Relaxed crystal structures

NaAlH4 (I-4), relaxed in r2SCAN:
{"group": "I-4", "cell": {"a": 6.032, "c": 4.894}, "sites": [["Al", "2a", 0, 0, 0], ["Na", "2c", 0, 0.5, 0.25], ["H", "8g", 0.1493, 0.1643, 0.1875]]}

CdAlCl4 (P-3), relaxed in r2SCAN:
{"group": "P-3", "cell": {"a": 6.603, "c": 9.236}, "sites": [["Cd", "2c", 0, 0, 0.1414], ["Al", "2d", "1/3", "2/3", 0.2352], ["Cl", "2d", "1/3", "2/3", 0.0065], ["Cl", "6g", 0.2958, 0.3446, 0.3215]]}

ZnAlCl4 (P-3), relaxed in r2SCAN:
{"group": "P-3", "cell": {"a": 6.664, "c": 8.738}, "sites": [["Zn", "2c", 0, 0, 0.1329], ["Al", "2d", "1/3", "2/3", 0.2074], ["Cl", "2d", "1/3", "2/3", -0.0332], ["Cl", "6g", 0.2429, 0.3322, 0.3047]]}

LiAlBr4 (P21/m), relaxed in r2SCAN:
{"group": "P2_1/m", "cell": {"a": 6.381, "b": 8.312, "c": 6.884, "beta": 89.67}, "sites": [["Li", "2a", 0, 0, 0], ["Al", "2e", 0.3776, 0.25, 0.1703], ["Br", "2e", 0.7399, 0.25, 0.1787], ["Br", "2e", 0.2404, 0.25, -0.1444], ["Br", "4f", 0.2479, 0.0193, 0.3119]]}

NaAlBr4 (I41/a), relaxed in r2SCAN:
{"group": "I4_1/a", "origin": 2, "cell": {"a": 6.196, "c": 21.542}, "sites": [["Na", "4a", 0, 0.25, 0.125], ["Al", "4b", 0, 0.25, 0.625], ["Br", "16f", 0.2328, 0.4407, 0.5613]]}

AlNbO4 (F-43m), relaxed in r2SCAN:
{"group": "F-43m", "cell": {"a": 8.273}, "sites": [["Al", "4a", 0, 0, 0], ["Nb", "4c", 0.25, 0.25, 0.25], ["O", "16e", 0.1219, 0.1219, 0.1219]]}

LiAlBr4 (P21/m), relaxed in PBEsol:
{"group": "P2_1/m", "cell": {"a": 6.292, "b": 8.227, "c": 6.904, "beta": 89.39}, "sites": [["Li", "2a", 0, 0, 0], ["Al", "2e", 0.3789, 0.25, 0.1666], ["Br", "2e", 0.7468, 0.25, 0.1776], ["Br", "2e", 0.2404, 0.25, -0.1467], ["Br", "4f", 0.2474, 0.0167, 0.3086]]}

NaAlH4 (I-4), relaxed in PBEsol:
{"group": "I-4", "cell": {"a": 5.947, "c": 4.636}, "sites": [["Al", "2a", 0, 0, 0], ["Na", "2c", 0, 0.5, 0.25], ["H", "8g", 0.1617, 0.1598, 0.2]]}
